Relaxed surfaces of C5Ti6Ru2 (R-3m)

Miller indices refer to the conventional cell with roughly a = 3.0 Å, c = 55.4 Å. A slab's termination, or an adsorbate's site, needn't be the most stable one. Unless it was free, the lattice is the bulk crystal's, which may come from another functional.

A (0001) slab (5 C, 2 Ru and 6 Ti atoms), relaxed in r2SCAN:
13
Lattice="3.0146 0 0 -1.5073 2.6108 0 0 0 31.3066" pbc="T T F"
Ru 0 0 7.477
Ti 1.507 0.87 9.375
C 0 1.741 10.598
Ti 0 0 11.894
C 1.507 0.87 13.131
Ti 0 1.741 14.4
C 0 0 15.653
Ti 1.507 0.87 16.907
C 0 1.741 18.176
Ti 0 0 19.413
C 1.507 0.87 20.709
Ti 0 1.741 21.932
Ru 0 0 23.83

A (0001) slab with F added as an adsorbate (20 C, 1 F, 8 Ru and 24 Ti atoms), relaxed in r2SCAN with the first 28 atoms held:
53
Lattice="6.0293 0 0 -3.0146 5.2215 0 0 0 31.3066" pbc="T T F"
Ru 0 0 6.227
Ru 3.015 0 6.227
Ru -1.507 2.611 6.227
Ru 1.507 2.611 6.227
Ti 1.507 0.87 8.125
Ti 4.522 0.87 8.125
Ti 0 3.481 8.125
Ti 3.015 3.481 8.125
C 0 1.741 9.348
C 3.015 1.741 9.348
C -1.507 4.351 9.348
C 1.507 4.351 9.348
Ti 0 0 10.644
Ti 3.015 0 10.644
Ti -1.507 2.611 10.644
Ti 1.507 2.611 10.644
C 1.507 0.87 11.881
C 4.522 0.87 11.881
C 0 3.481 11.881
C 3.015 3.481 11.881
Ti 0 1.741 13.15
Ti 3.015 1.741 13.15
Ti -1.507 4.351 13.15
Ti 1.507 4.351 13.15
C 0 0 14.403
C 3.015 0 14.403
C -1.507 2.611 14.403
C 1.507 2.611 14.403
Ti 4.522 0.87 15.649
Ti 1.507 0.868 15.654
Ti -0.002 3.482 15.654
Ti 3.016 3.482 15.654
C 0.003 1.742 16.927
C 3.011 1.742 16.926
C 1.507 4.347 16.926
C -1.508 4.351 16.919
Ti 1.507 2.611 18.14
Ti 3.017 0.002 18.155
Ti 6.026 0.002 18.156
Ti 4.522 2.607 18.156
C 4.522 0.87 19.434
C 1.507 0.851 19.469
C -0.016 3.491 19.469
C 3.031 3.49 19.468
Ti 0.007 1.744 20.657
Ti 3.006 1.746 20.654
Ti 1.508 4.341 20.654
Ti -1.505 4.352 20.657
Ru 1.508 2.611 22.523
Ru 3.227 0.123 22.644
Ru 5.81 0.122 22.642
Ru 4.518 2.36 22.642
F -1.512 4.348 23.562

A (0001) slab with F added as an adsorbate (20 C, 1 F, 8 Ru and 24 Ti atoms), relaxed in r2SCAN with the first 28 atoms held:
53
Lattice="6.0293 0 0 -3.0146 5.2215 0 0 0 31.3066" pbc="T T F"
Ru 0 0 6.227
Ru 3.015 0 6.227
Ru -1.507 2.611 6.227
Ru 1.507 2.611 6.227
Ti 1.507 0.87 8.125
Ti 4.522 0.87 8.125
Ti 0 3.481 8.125
Ti 3.015 3.481 8.125
C 0 1.741 9.348
C 3.015 1.741 9.348
C -1.507 4.351 9.348
C 1.507 4.351 9.348
Ti 0 0 10.644
Ti 3.015 0 10.644
Ti -1.507 2.611 10.644
Ti 1.507 2.611 10.644
C 1.507 0.87 11.881
C 4.522 0.87 11.881
C 0 3.481 11.881
C 3.015 3.481 11.881
Ti 0 1.741 13.15
Ti 3.015 1.741 13.15
Ti -1.507 4.351 13.15
Ti 1.507 4.351 13.15
C 0 0 14.403
C 3.015 0 14.403
C -1.507 2.611 14.403
C 1.507 2.611 14.403
Ti 1.507 0.87 15.65
Ti 4.522 0.869 15.652
Ti 0.001 3.481 15.652
Ti 3.014 3.481 15.652
C 0.002 1.739 16.928
C 3.013 1.739 16.928
C -1.507 4.354 16.928
C 1.507 4.351 16.924
Ti 0.007 0.004 18.148
Ti 3.007 0.004 18.148
Ti -1.507 2.611 18.149
Ti 1.507 2.603 18.148
C 1.507 0.87 19.5
C 4.522 0.884 19.456
C -0.012 3.474 19.456
C 3.027 3.474 19.456
Ti 1.507 4.351 20.553
Ti -0.02 1.752 20.684
Ti 3.035 1.752 20.684
Ti -1.507 4.328 20.684
Ru -1.507 2.611 22.555
Ru 1.507 2.868 22.657
Ru 0.223 5.093 22.657
Ru 2.792 5.093 22.657
F 1.507 0.87 23.552
